Relaxed point defects in MgZnSnO4 (P4322)

Each is one defect in a periodic cell, named by the atoms that it adds and removes. Nearby atoms may have rearranged, and its site needn't be the most stable one. Unless it was free, the lattice is the bulk crystal's, which may come from another functional.

O in place of one Sn atom (Mg16O65Sn15Zn16, charge -3, atomic moments summing to 0.9 μB), loosely relaxed in r2SCAN:
112
Lattice="6.0982 6.0982 -8.6218 6.0982 -6.0982 -8.6218 -6.0982 6.0982 -8.6218" pbc="T T T"
O 6.201 4.494 -23.484
O 7.668 3.167 -21.591
Sn 3.066 4.692 -21.569
O 4.556 3.231 -21.453
Mg 6.087 4.665 -21.498
O 4.562 6.063 -21.461
O 3.157 4.623 -19.485
O 5.98 4.558 -19.473
Mg 4.685 6.099 -19.4
O 5.997 1.533 -19.285
O 9.255 1.581 -19.346
Sn 4.541 3.024 -19.291
O 3.197 7.666 -19.316
Zn 1.513 4.533 -18.3
Zn 7.556 4.595 -18.328
O 10.556 0.144 -17.424
Mg 0.089 1.42 -17.302
Sn 9.089 1.465 -17.264
O 4.715 3.028 -17.303
O 4.586 6.207 -17.324
O 7.551 0.123 -17.165
Mg 5.989 1.518 -17.211
O 1.334 2.989 -17.203
O 7.637 2.952 -17.152
O 1.529 6.179 -17.166
Mg 0.018 7.529 -17.246
Sn 3.048 7.508 -17.239
O 1.566 8.969 -17.141
O 3.324 0.338 -17.013
Zn 4.578 4.558 -16.193
Mg 1.519 0.01 -15.184
O 0.069 1.516 -15.185
O 8.984 1.569 -15.173
Sn 1.503 2.99 -15.214
O 0.076 7.613 -15.157
O 2.924 7.624 -15.155
Mg 7.518 0.014 -15.088
O 6.177 1.549 -15.143
Sn 7.514 3.072 -15.086
Mg 1.404 6.067 -15.097
O 2.929 -1.604 -14.966
O 6.17 -1.525 -14.979
O 8.963 -1.504 -14.99
O 0.1 4.535 -15.004
O 2.915 4.589 -15.023
O 6.188 4.604 -14.997
Sn 1.439 9.113 -15.043
O 2.843 1.517 -14.941
Zn -1.491 1.519 -14.051
Zn 4.526 1.532 -14.052
Zn -1.516 7.679 -13.951
O 7.62 -2.877 -13.003
O 1.519 -0.102 -12.963
O 7.629 -0.049 -13.007
O 1.525 3.222 -13.021
O 7.645 3.21 -13.009
Mg 0.007 4.658 -12.966
Sn 3.026 4.663 -12.96
Mg 6.09 4.711 -12.95
O 1.524 6.033 -13.015
Sn 3.039 -1.413 -12.901
Mg 6.105 -1.396 -12.914
O -1.561 3.195 -12.857
O 4.557 3.213 -12.869
O -1.508 5.997 -12.913
O 4.54 6.029 -12.868
O 4.552 -2.891 -12.847
O 4.564 -0.068 -12.837
Zn 7.632 1.529 -11.862
Zn 1.531 1.552 -11.922
Zn 1.461 7.614 -11.82
O -2.85 7.62 -10.952
O 5.997 -1.506 -10.865
O -2.907 4.559 -10.869
O -0.101 4.595 -10.855
O 3.174 4.562 -10.875
O 6.005 4.571 -10.918
O 5.99 -4.554 -10.753
Sn 4.664 -3.032 -10.764
O 3.181 -1.518 -10.831
Mg 4.678 0.017 -10.774
Sn -1.421 3.061 -10.789
Sn 4.676 3.063 -10.806
Mg 4.657 6.126 -10.812
Mg -1.494 6.177 -10.817
O 6.03 1.546 -10.707
O -0.062 1.558 -10.705
O 3.199 1.568 -10.696
Zn -4.539 4.599 -9.736
Zn 1.516 4.628 -9.699
O 4.495 -3.163 -8.712
O 4.572 0.106 -8.698
O -1.537 2.891 -8.705
O 4.617 2.948 -8.728
O -1.442 6.002 -8.666
Mg 0.017 1.439 -8.629
Sn 3.076 1.477 -8.617
O 1.555 0.115 -8.544
O 1.552 2.936 -8.545
O -5.177 5.758 -8.431
Zn 5.165 4.759 -7.832
Zn 4.63 -1.53 -7.545
Zn -1.52 4.415 -7.433
Mg 1.427 0.028 -6.472
O 0.09 1.579 -6.549
O 2.92 1.563 -6.546
Sn 1.465 3.089 -6.452
O 2.911 -1.528 -6.403
Zn -1.511 1.536 -5.372
O 1.53 -0.062 -4.411
Sn 3.049 -1.403 -4.332
Zn 1.562 1.554 -3.191

O in place of one Sn atom (Mg16O65Sn15Zn16, charge +1, atomic moments summing to 2.6 μB), loosely relaxed in r2SCAN:
112
Lattice="6.0982 6.0982 -8.6218 6.0982 -6.0982 -8.6218 -6.0982 6.0982 -8.6218" pbc="T T T"
O 6.201 4.597 -23.652
O 7.616 3.191 -21.607
O 4.538 3.205 -21.475
Mg 6.08 4.675 -21.544
O 4.565 6.037 -21.492
O 3.169 4.583 -19.484
O 5.997 4.556 -19.466
Sn 4.61 3.066 -19.369
Mg 4.678 6.109 -19.41
O 5.946 1.518 -19.266
O 9.282 1.541 -19.313
O 3.183 7.66 -19.322
Zn 1.559 10.487 -18.456
Zn 1.516 4.608 -18.335
Zn 7.598 4.579 -18.314
O 10.705 0.093 -17.317
Mg 0.065 1.466 -17.271
O 4.644 3.02 -17.302
O 4.561 6.184 -17.334
O 7.579 0.093 -17.17
O 3.044 0.725 -17.244
Sn 9.142 1.414 -17.245
Mg 6.021 1.466 -17.217
O 7.625 2.904 -17.169
O 1.442 3.02 -17.185
O 1.525 6.184 -17.154
Sn 3.043 7.512 -17.242
O 1.547 9.004 -17.156
Zn 4.569 4.609 -16.151
O 0.141 1.517 -15.221
O 6.155 1.53 -15.172
O 9.002 1.542 -15.176
O 0.067 7.643 -15.166
O 2.905 7.66 -15.164
Mg 7.506 0.006 -15.097
Sn 7.515 3.05 -15.098
Sn 1.477 3.066 -15.118
Mg 1.41 6.109 -15.078
Sn 1.414 9.144 -15.066
O 2.893 -1.55 -14.958
O 6.16 -1.527 -15.021
O 8.994 -1.534 -15.026
Mg 1.476 0.022 -15.012
O 0.09 4.556 -15.023
O 2.918 4.583 -15.003
O 6.169 4.566 -15.005
O 2.889 1.536 -14.944
Zn -1.482 1.522 -14.057
Zn 4.597 1.528 -13.978
Zn -1.54 7.648 -14.025
Zn 4.57 7.614 -13.997
O 7.626 -2.885 -13.027
O 1.526 -0.074 -12.965
O 7.621 -0.069 -13.03
O 1.549 3.207 -13.012
O 7.64 3.192 -13.022
O 1.522 6.038 -12.996
Sn 3.033 -1.434 -12.879
Mg 6.091 -1.411 -12.93
Sn 9.143 -1.406 -12.947
O -1.529 3.191 -12.881
Mg 0.007 4.675 -12.945
Sn 3.043 4.694 -12.919
Mg 6.094 4.687 -12.936
O -1.537 6.024 -12.901
O 4.545 -2.906 -12.844
O 4.555 -0.083 -12.835
O 4.559 3.214 -12.84
O 4.565 6.03 -12.836
Zn 7.617 1.516 -11.87
Zn 1.53 1.55 -11.843
Zn 1.47 7.62 -11.808
O 6.015 -1.532 -10.862
O -2.904 4.548 -10.908
Mg -1.487 6.121 -10.854
O -2.9 7.634 -10.92
Sn 4.67 -3.051 -10.769
O 3.19 -1.548 -10.824
Mg 4.688 0.008 -10.768
Sn -1.424 3.047 -10.8
Sn 4.664 3.053 -10.769
O -0.115 4.597 -10.837
O 3.191 4.564 -10.84
O 6.026 4.573 -10.845
Mg 4.68 6.104 -10.769
O 6.033 -4.569 -10.694
O -0.077 1.545 -10.7
O 3.197 1.549 -10.695
O 6.03 1.552 -10.693
Zn 1.508 4.58 -9.696
O 4.561 -3.194 -8.698
O 4.564 0.083 -8.702
O -1.558 2.906 -8.709
O 4.552 2.908 -8.696
O -1.853 6.047 -8.694
Mg -0.003 1.42 -8.629
Sn 3.042 1.423 -8.622
Mg 6.091 1.42 -8.616
O 1.523 0.081 -8.544
O 1.535 2.909 -8.549
O -4.253 6.046 -8.549
Zn 4.587 -1.518 -7.556
Zn 4.578 4.579 -7.549
Zn -1.57 4.39 -7.409
O 0.059 1.551 -6.552
Mg 1.401 0.007 -6.478
O 2.891 1.548 -6.549
Sn 1.424 3.051 -6.476
O 2.898 -1.548 -6.422
Sn 3.055 -1.434 -4.366
O 1.532 -0.083 -4.411
Zn 1.492 1.528 -3.267

Mg in place of one O atom (Mg17O63Sn16Zn16, charge +2), loosely relaxed in r2SCAN:
112
Lattice="6.0982 6.0982 -8.6218 6.0982 -6.0982 -8.6218 -6.0982 6.0982 -8.6218" pbc="T T T"
O 6.131 4.527 -23.609
Zn 4.584 7.608 -22.609
O 7.593 3.148 -21.621
Sn 3.054 4.627 -21.551
Mg 6.078 4.663 -21.54
O 4.534 6 -21.454
O 4.535 3.171 -21.445
O 5.999 4.557 -19.458
Sn 4.699 3.018 -19.393
O 3.14 4.594 -19.402
Mg 4.712 6.115 -19.427
O 9.274 1.486 -19.308
O 3.199 1.572 -19.267
O 3.212 7.65 -19.294
O 6.042 1.53 -19.248
Zn 7.613 4.551 -18.298
Mg 2.878 4.544 -17.363
O 4.532 0.134 -17.277
O 4.433 3.103 -17.3
O 1.617 6.125 -17.297
O 4.463 6.093 -17.308
Sn 2.974 1.436 -17.168
Mg 6.096 1.412 -17.181
Sn 9.119 1.375 -17.235
Sn 3.071 7.63 -17.219
O 1.514 8.985 -17.165
O 1.495 0.03 -17.138
O 7.599 0.045 -17.135
O 7.636 2.888 -17.126
Zn 4.862 4.693 -15.938
O 0.038 1.46 -15.177
Sn 1.414 2.977 -15.23
O 2.978 4.606 -15.153
O 0.068 7.587 -15.189
O 2.88 7.619 -15.176
Mg 7.496 -0.016 -15.071
O 2.933 1.421 -15.074
O 9.006 1.487 -15.132
O 6.207 1.556 -15.117
Sn 7.616 3.033 -15.052
Mg 1.411 6.094 -15.056
Sn 1.383 9.125 -15.071
O 6.158 -1.534 -14.986
O 8.965 -1.538 -14.982
Mg 1.406 -0.044 -15.048
O 0.105 4.555 -15.04
O 6.342 4.586 -14.883
Zn 4.582 1.478 -13.983
Zn -1.521 7.599 -14.007
Zn 4.567 7.602 -14
O 1.577 3.165 -13.131
O 7.623 -2.906 -13
Mg 6.009 -1.483 -12.963
O 1.499 -0.116 -12.987
O 7.704 3.241 -12.985
Sn 3.074 4.623 -12.985
Mg 0.042 4.654 -12.953
O 1.573 5.99 -13.031
Sn 3.006 -1.476 -12.919
O 4.516 -0.123 -12.85
O 4.6 3.174 -12.864
Sn -2.986 4.711 -12.91
Mg 6.165 4.705 -12.869
O 4.582 5.986 -12.873
O 4.509 -2.963 -12.843
O 7.607 -0.121 -12.774
O -1.514 3.188 -12.842
O -1.468 6.04 -12.815
Zn 1.53 1.525 -11.902
Zn 7.68 1.697 -11.878
Zn 1.521 7.572 -11.847
O 5.885 -1.548 -10.92
O 3.197 4.502 -10.898
O -0.035 4.568 -10.861
Sn 4.635 -3.106 -10.756
O 3.141 -1.607 -10.844
Mg 4.545 -0.037 -10.797
Sn 4.678 3.007 -10.788
Sn -1.37 3.061 -10.775
O -2.865 4.548 -10.827
O 6.031 4.519 -10.841
Mg 4.651 6.049 -10.787
O 6.065 1.438 -10.702
O -0.056 1.521 -10.683
O 3.185 1.528 -10.71
Mg -1.39 6.094 -10.726
O 6.017 -4.594 -10.641
Zn 7.393 -0.501 -10.584
Zn -4.559 4.568 -9.704
Zn 1.56 4.566 -9.702
O 4.552 -3.262 -8.679
O 4.552 0.051 -8.723
O -1.502 2.915 -8.683
O 4.56 2.864 -8.715
O 4.488 6.076 -8.718
Mg 5.997 -4.856 -8.583
Mg 0.015 1.393 -8.615
Sn 3.04 1.406 -8.622
Mg 6.07 1.395 -8.605
O 1.525 0.05 -8.51
O 1.547 2.891 -8.537
Zn 4.599 -1.55 -7.567
Zn 4.546 4.516 -7.533
Zn -1.549 4.615 -7.513
O 0.071 1.501 -6.546
O 2.917 1.559 -6.539
Sn 1.402 3.037 -6.466
O 2.974 -1.547 -6.36
Mg 1.506 0.026 -6.411
O -3.224 4.5 -6.379
O 1.596 -0.041 -4.337
Zn 1.521 1.547 -3.177

Mg in place of one O atom (Mg17O63Sn16Zn16, charge +4), loosely relaxed in r2SCAN:
112
Lattice="6.0982 6.0982 -8.6218 6.0982 -6.0982 -8.6218 -6.0982 6.0982 -8.6218" pbc="T T T"
O 6.117 4.733 -23.662
Zn 3.512 7.814 -21.76
O 7.621 3.226 -21.658
O 4.508 6.082 -21.586
O 4.589 3.233 -21.461
Sn 3.019 4.587 -21.491
Mg 6.139 4.693 -21.521
O 3.22 4.579 -19.456
O 6.041 4.616 -19.493
Sn 4.724 3.077 -19.373
Mg 4.714 6.133 -19.381
O 3.216 7.679 -19.391
O 9.346 1.502 -19.322
O 3.221 1.581 -19.333
O 6.076 1.578 -19.293
Zn 1.517 4.614 -18.343
O 4.569 6.208 -17.351
O 4.6 0.086 -17.313
Sn 3.096 1.426 -17.282
Sn 9.168 1.461 -17.28
O 4.567 2.926 -17.299
Sn 3.052 7.542 -17.252
O 7.7 0.088 -17.151
Mg 6.135 1.422 -17.235
O 7.698 2.915 -17.15
O 1.544 6.177 -17.167
O 1.528 9.024 -17.176
O 1.534 0.114 -17.136
O 1.513 2.881 -17.148
O 10.77 0.146 -16.977
Zn 4.67 4.64 -16.195
O 2.857 1.562 -15.181
O 6.216 1.558 -15.165
O 0.058 7.694 -15.189
O 2.897 7.669 -15.182
Mg 1.668 -0.103 -15.14
Mg 7.499 0.005 -15.103
O 9.095 1.488 -15.116
Sn 7.549 3.084 -15.096
Sn 1.651 3.224 -15.142
Mg 1.42 6.173 -15.08
Sn 1.435 9.165 -15.102
O 6.232 -1.524 -15.021
O 9.144 -1.481 -15.003
O 0.117 4.503 -15.04
O 6.207 4.572 -14.981
O 3.006 4.685 -15.022
Mg 10.57 0.067 -14.948
Zn 4.623 1.529 -14.006
Zn -1.524 7.655 -14.013
O 1.534 -0.04 -13.103
O 1.592 3.207 -13.083
O 7.643 -2.914 -13.045
Mg 6.096 -1.414 -12.967
O 7.702 -0.049 -13.017
O 7.813 3.085 -13.012
O 1.545 6.043 -13.033
O 4.554 -2.89 -12.881
Sn 3.056 -1.423 -12.936
O 4.569 -0.071 -12.877
O 4.572 3.212 -12.895
Mg 0.033 4.681 -12.943
Sn 3.084 4.737 -12.918
Mg 6.112 4.699 -12.938
Sn -3.003 4.758 -12.919
O -1.474 6.071 -12.862
O 4.6 6.055 -12.882
O -1.516 3.273 -12.792
Zn 1.515 1.538 -11.884
Zn 1.531 7.631 -11.872
Zn 7.504 1.463 -11.741
O 3.195 -1.568 -10.87
O 6.044 -1.543 -10.891
O -0.01 4.619 -10.86
Mg 4.714 6.097 -10.872
Sn 4.69 -3.049 -10.827
Mg 4.659 -0.034 -10.783
Sn 4.651 3.014 -10.844
O 6.022 4.542 -10.85
O -2.871 4.622 -10.834
O 3.241 4.582 -10.843
Mg -1.348 6.145 -10.792
O 3.175 1.517 -10.738
O 5.969 1.49 -10.685
O -0.069 1.574 -10.714
Sn -1.365 3.137 -10.711
Zn 1.541 -1.514 -9.706
Zn -4.547 4.57 -9.726
Zn 1.564 4.582 -9.695
Mg 6.191 -4.66 -8.861
O 4.567 2.773 -8.791
O 4.631 -3.242 -8.713
O 4.556 0.02 -8.716
Sn 3.031 1.355 -8.659
O -1.538 2.916 -8.684
Mg 0.009 1.424 -8.626
Mg 6.089 1.365 -8.635
O 1.589 2.909 -8.564
O 1.508 0.051 -8.532
Zn 4.667 4.278 -7.757
Zn 4.579 -1.55 -7.555
Zn -1.465 4.572 -7.55
O 0.098 1.553 -6.565
O 2.929 1.564 -6.569
Mg 1.425 0.019 -6.46
Sn 1.46 3.051 -6.506
O 2.938 -1.548 -6.373
O -3.148 4.515 -6.404
Zn -1.507 1.552 -5.434
O 1.541 -0.078 -4.392
Zn 1.566 1.524 -3.271
O -0.066 1.514 -2.164

Mg in place of one O atom (Mg17O63Sn16Zn16, charge +3, atomic moments summing to 0.6 μB), loosely relaxed in r2SCAN:
112
Lattice="6.0982 6.0982 -8.6218 6.0982 -6.0982 -8.6218 -6.0982 6.0982 -8.6218" pbc="T T T"
O 6.131 4.533 -23.617
Zn 4.572 7.611 -22.606
O 7.591 3.157 -21.625
Mg 6.079 4.667 -21.542
O 4.538 6.004 -21.462
O 4.53 3.174 -21.445
O 5.99 4.554 -19.45
Sn 4.686 3.02 -19.4
O 3.133 4.595 -19.41
Mg 4.706 6.115 -19.432
O 9.276 1.489 -19.31
O 3.193 1.557 -19.256
O 3.211 7.65 -19.295
O 6.033 1.536 -19.245
Zn 7.613 4.55 -18.298
Zn 1.541 10.653 -18.341
Mg 2.899 4.607 -17.388
O 4.596 0.074 -17.277
O 4.335 3.088 -17.295
O 1.603 6.129 -17.306
O 4.444 6.074 -17.294
O 1.506 0.063 -17.155
Sn 3.06 1.342 -17.196
Mg 6.142 1.383 -17.198
Sn 9.129 1.374 -17.236
Sn 3.064 7.633 -17.222
O 1.513 8.994 -17.166
O 7.624 0.033 -17.134
O 7.637 2.881 -17.133
Zn 4.845 4.672 -15.922
O 0.055 1.484 -15.197
O 2.925 4.548 -15.167
O 0.064 7.586 -15.19
O 2.875 7.616 -15.18
Mg 1.39 -0.054 -15.066
Mg 7.501 -0.018 -15.074
O 2.904 1.492 -15.139
O 9.012 1.489 -15.134
O 6.199 1.559 -15.135
Sn 1.406 2.977 -15.066
Sn 7.619 3.032 -15.06
Mg 1.402 6.098 -15.064
Sn 1.378 9.125 -15.072
O 6.171 -1.539 -14.982
O 8.969 -1.54 -14.985
O 0.11 4.536 -15.044
O 6.334 4.58 -14.887
Zn 4.6 1.501 -13.98
Zn -1.526 7.603 -14.008
Zn 4.566 7.613 -14.004
O 7.625 -2.905 -12.997
Mg 6.007 -1.476 -12.968
O 1.5 -0.095 -13.009
O 1.579 3.175 -13.04
O 7.704 3.242 -12.994
O 1.57 5.999 -13.034
O 4.502 -2.951 -12.852
Sn 3.002 -1.467 -12.93
Sn 9.147 -1.465 -12.938
O 4.504 -0.102 -12.874
O 4.582 3.185 -12.866
Sn -2.986 4.711 -12.911
Mg 0.035 4.677 -12.923
Sn 3.078 4.653 -12.943
Mg 6.167 4.706 -12.872
O 4.586 5.996 -12.877
O 7.606 -0.112 -12.78
O -1.503 3.189 -12.843
O -1.468 6.042 -12.815
Zn 7.681 1.703 -11.882
Zn 1.533 1.492 -11.846
Zn 1.524 7.591 -11.844
O 3.134 -1.598 -10.856
O 5.876 -1.539 -10.931
O 3.209 4.514 -10.877
O -0.024 4.56 -10.852
Sn 4.627 -3.098 -10.767
Mg 4.54 -0.031 -10.802
Sn 4.681 3.012 -10.78
Sn -1.366 3.055 -10.773
O -2.858 4.548 -10.825
O 6.035 4.524 -10.844
Mg 4.665 6.058 -10.782
O 6.063 1.444 -10.709
O -0.062 1.508 -10.668
O 3.19 1.53 -10.7
Mg -1.363 6.079 -10.743
O 6.023 -4.577 -10.639
Zn 7.376 -0.483 -10.602
Zn 1.57 4.545 -9.684
O 4.559 -3.258 -8.686
O 4.554 0.047 -8.723
O -1.499 2.898 -8.682
O 4.559 2.862 -8.714
O 4.503 6.08 -8.713
Mg 5.989 -4.844 -8.598
Mg 0.014 1.378 -8.604
Sn 3.04 1.401 -8.612
Mg 6.063 1.398 -8.607
O 1.527 0.042 -8.509
O 1.547 2.879 -8.53
Zn 4.585 -1.554 -7.578
Zn 4.54 4.51 -7.539
Zn -1.525 4.552 -7.494
O 0.069 1.499 -6.541
O 2.919 1.551 -6.533
Sn 1.41 3.029 -6.461
O 2.975 -1.55 -6.361
Mg 1.503 0.023 -6.412
O -3.228 4.516 -6.394
O 1.597 -0.043 -4.338
Zn 1.511 1.548 -3.193

Mg in place of one Sn atom (Mg17O64Sn15Zn16, charge -2), relaxed in r2SCAN:
112
Lattice="6.0982 6.0982 -8.6218 6.0982 -6.0982 -8.6218 -6.0982 6.0982 -8.6218" pbc="T T T"
O 6.175 4.559 -23.617
O 7.644 3.19 -21.635
O 4.554 3.201 -21.467
Sn 3.053 4.666 -21.545
Mg 6.093 4.674 -21.546
O 4.561 6.027 -21.473
O 3.178 4.581 -19.478
O 6 4.55 -19.483
Mg 4.679 6.087 -19.397
O 3.206 1.54 -19.342
O 6.028 1.532 -19.32
O 9.284 1.546 -19.326
Sn 4.62 3.018 -19.338
O 3.193 7.637 -19.324
Zn 1.52 4.52 -18.286
Zn 7.588 4.561 -18.33
O 10.659 0.078 -17.333
Mg 0.08 1.404 -17.268
O 4.588 2.915 -17.309
O 4.566 6.174 -17.322
O 1.523 0.064 -17.152
O 7.634 0.078 -17.155
Mg 3.048 1.396 -17.244
Mg 6.016 1.403 -17.22
Sn 9.147 1.427 -17.245
O 1.509 2.915 -17.18
O 7.651 2.908 -17.161
O 1.53 6.173 -17.167
Mg 0.005 7.512 -17.245
Sn 3.047 7.518 -17.243
O 1.54 8.991 -17.169
Zn 4.577 4.52 -16.203
Mg 1.467 0.02 -15.151
O 0.069 1.532 -15.169
O 9.009 1.546 -15.163
Sn 1.477 3.018 -15.151
O 0.074 7.63 -15.166
O 2.904 7.636 -15.164
Mg 7.515 0.001 -15.09
O 2.891 1.54 -15.146
O 6.189 1.531 -15.143
Sn 7.52 3.049 -15.09
Mg 1.418 6.087 -15.092
Sn 1.427 9.149 -15.094
O 2.913 -1.57 -14.998
O 6.175 -1.539 -15.002
O 9.008 -1.547 -15.01
O 0.097 4.55 -15.005
O 2.919 4.581 -15.01
O 6.18 4.571 -15.003
Zn 4.515 1.522 -14.076
Zn -1.495 1.524 -14.016
Zn -1.517 7.633 -13.978
Zn 4.569 7.621 -14.004
O 7.638 -2.903 -13.012
O 1.526 -0.083 -13.008
O 7.637 -0.076 -13.018
O 1.544 3.202 -13.022
O 7.644 3.196 -13.012
O 1.536 6.027 -13.016
O 4.552 -2.902 -12.854
Sn 3.046 -1.419 -12.937
Mg 6.096 -1.41 -12.934
O 4.563 -0.068 -12.853
O -1.547 3.19 -12.854
O 4.557 3.195 -12.855
Sn -3.047 4.68 -12.929
Mg 0.004 4.673 -12.943
Sn 3.045 4.667 -12.943
Mg 6.099 4.689 -12.933
O -1.527 6.015 -12.858
O 4.559 6.023 -12.849
Zn 1.516 1.535 -11.888
Zn 7.626 1.523 -11.863
Zn 1.493 7.622 -11.851
O 3.186 -1.542 -10.855
O 6.014 -1.527 -10.864
O -2.915 4.528 -10.868
O -0.078 4.56 -10.871
O 3.187 4.552 -10.856
O 6.019 4.561 -10.865
Sn 4.674 -3.05 -10.776
Mg 4.679 0 -10.784
Sn -1.428 3.052 -10.774
Sn 4.675 3.05 -10.783
Mg 4.681 6.1 -10.776
O 6.006 -4.567 -10.724
O -0.075 1.533 -10.7
O 3.19 1.545 -10.699
O 6.022 1.531 -10.7
Mg -1.468 6.118 -10.715
Zn -4.569 4.65 -9.66
Zn 1.501 4.592 -9.699
O 4.545 -3.189 -8.705
O 4.564 0.073 -8.703
O -1.542 2.893 -8.699
O 4.555 2.903 -8.702
O -1.525 6.162 -8.715
Mg -0.007 1.413 -8.621
Sn 3.049 1.424 -8.622
O 1.533 0.073 -8.542
O 1.542 2.903 -8.543
Zn -1.531 4.648 -7.586
Zn 4.608 -1.536 -7.536
Zn 4.596 4.592 -7.545
Mg 1.418 0 -6.461
O 0.075 1.531 -6.545
O 2.907 1.545 -6.546
Sn 1.422 3.05 -6.461
O 2.912 -1.543 -6.39
O 1.535 -0.068 -4.391
Zn 1.582 1.523 -3.169

Mg in place of one Sn atom (Mg17O64Sn15Zn16, charge -1, atomic moments summing to 0.9 μB), loosely relaxed in r2SCAN:
112
Lattice="6.0982 6.0982 -8.6218 6.0982 -6.0982 -8.6218 -6.0982 6.0982 -8.6218" pbc="T T T"
O 6.191 4.572 -23.636
O 7.64 3.188 -21.63
Sn 3.052 4.67 -21.552
Mg 6.093 4.675 -21.552
O 4.553 3.2 -21.474
O 4.563 6.028 -21.483
O 6.005 4.55 -19.489
O 3.177 4.581 -19.483
Sn 4.622 3.03 -19.356
Mg 4.681 6.089 -19.402
O 3.199 1.545 -19.323
O 6.011 1.521 -19.302
O 9.285 1.538 -19.32
O 3.192 7.64 -19.323
Zn 1.518 4.535 -18.287
Zn 7.591 4.568 -18.327
O 10.684 0.081 -17.325
Mg 0.073 1.448 -17.264
O 4.591 2.925 -17.318
O 4.567 6.175 -17.328
O 1.591 0.028 -17.164
O 7.609 0.082 -17.163
Mg 6.023 1.448 -17.224
Sn 9.147 1.426 -17.245
Mg 3.049 1.531 -17.244
O 1.506 2.924 -17.171
O 7.648 2.905 -17.163
O 1.529 6.175 -17.161
Mg 0.003 7.51 -17.244
Sn 3.047 7.511 -17.243
O 1.544 8.995 -17.166
Zn 4.58 4.536 -16.202
O 0.086 1.521 -15.186
O 2.897 1.545 -15.166
O 6.174 1.527 -15.159
O 9.008 1.538 -15.169
O 0.073 7.631 -15.166
O 2.905 7.64 -15.164
Mg 1.485 0.024 -15.112
Mg 7.512 0.001 -15.088
Sn 1.475 3.03 -15.133
Sn 7.518 3.045 -15.092
Mg 1.417 6.089 -15.087
Sn 1.426 9.144 -15.086
O 2.917 -1.566 -14.998
O 6.171 -1.538 -15.01
O 9.006 -1.543 -15.018
O 0.092 4.549 -15
O 2.921 4.581 -15.006
O 6.178 4.567 -15.004
Zn 4.515 1.522 -14.06
Zn -1.49 1.52 -14.025
Zn -1.52 7.626 -13.987
Zn 4.572 7.617 -14.004
O 7.638 -2.903 -13.013
O 1.533 -0.085 -13.008
O 7.634 -0.075 -13.022
O 1.544 3.2 -13.014
O 7.641 3.191 -13.014
O 1.534 6.028 -13.006
O 4.555 -2.907 -12.852
Sn 3.047 -1.428 -12.923
Mg 6.097 -1.411 -12.932
O 4.56 -0.073 -12.856
O -1.544 3.187 -12.859
O 4.557 3.195 -12.853
Mg 0.004 4.675 -12.936
Sn 3.046 4.671 -12.937
Mg 6.099 4.687 -12.935
O -1.533 6.012 -12.859
O 4.562 6.023 -12.844
Zn 1.519 1.528 -11.879
Zn 7.623 1.519 -11.862
Zn 1.489 7.619 -11.842
O 6.017 -1.531 -10.863
O -2.918 4.532 -10.868
O -0.094 4.573 -10.853
O 6.024 4.561 -10.856
Sn 4.676 -3.053 -10.775
O 3.188 -1.548 -10.848
Mg 4.682 -0.002 -10.782
Sn -1.427 3.047 -10.782
Sn 4.671 3.047 -10.783
O 3.189 4.555 -10.849
Mg -1.487 6.123 -10.755
Mg 4.683 6.099 -10.778
O 6.021 -4.572 -10.708
O -0.074 1.533 -10.701
O 3.191 1.542 -10.699
O 6.023 1.533 -10.698
Zn -4.567 4.59 -9.697
Zn 1.505 4.581 -9.699
O 4.548 -3.193 -8.703
O 4.565 0.072 -8.704
O -1.545 2.896 -8.702
O 4.555 2.903 -8.703
O -1.594 6.127 -8.702
Mg -0.004 1.412 -8.623
Sn 3.049 1.42 -8.622
O 1.532 0.072 -8.541
O 1.542 2.903 -8.542
Zn 4.604 -1.53 -7.54
Zn -1.531 4.59 -7.548
Zn 4.592 4.581 -7.545
Mg 1.415 -0.002 -6.463
O 0.074 1.533 -6.546
O 2.906 1.542 -6.546
Sn 1.426 3.047 -6.461
O 2.909 -1.548 -6.396
O 1.537 -0.073 -4.389
Sn 3.05 -1.427 -4.321
Zn 1.582 1.522 -3.185
